Relaxed crystal structures

Tl2CaO2 (R-3m), relaxed in r2SCAN+rVV10:
{"group": "R-3m", "cell": {"a": 3.451, "c": 27.499}, "sites": [["Tl", "6c", 0, 0, 0.2289], ["Ca", "3a", 0, 0, 0], ["O", "6c", 0, 0, 0.3804]]}

Li2HgO2 (I4/mmm), relaxed in r2SCAN+rVV10:
{"group": "I4/mmm", "cell": {"a": 3.007, "c": 12.534}, "sites": [["Li", "4e", 0, 0, 0.3119], ["Hg", "2a", 0, 0, 0], ["O", "4e", 0, 0, 0.1581]]}

Li2HgO2 (I4/mmm), relaxed in r2SCAN+rVV10:
{"group": "I4/mmm", "cell": {"a": 3.492, "c": 11.249}, "sites": [["Li", "4d", 0, 0.5, 0.25], ["Hg", "2a", 0, 0, 0], ["O", "4e", 0, 0, 0.1747]]}

Ac2O2Te (P-3m1), relaxed in r2SCAN+rVV10:
{"group": "P-3m1", "cell": {"a": 4.28, "c": 7.811}, "sites": [["Ac", "2d", "1/3", "2/3", 0.2996], ["O", "2d", "1/3", "2/3", 0.6169], ["Te", "1a", 0, 0, 0]]}

Ac2O2Te (Amm2), relaxed in r2SCAN+rVV10:
{"group": "Amm2", "cell": {"a": 4.352, "b": 4.306, "c": 13.966}, "sites": [["Ac", "2a", 0, 0, 0.0893], ["Ac", "2b", 0.5, 0, 0.4136], ["O", "2b", 0.5, 0, -0.0016], ["O", "2a", 0, 0, 0.4915], ["Te", "2b", 0.5, 0, 0.7199]]}
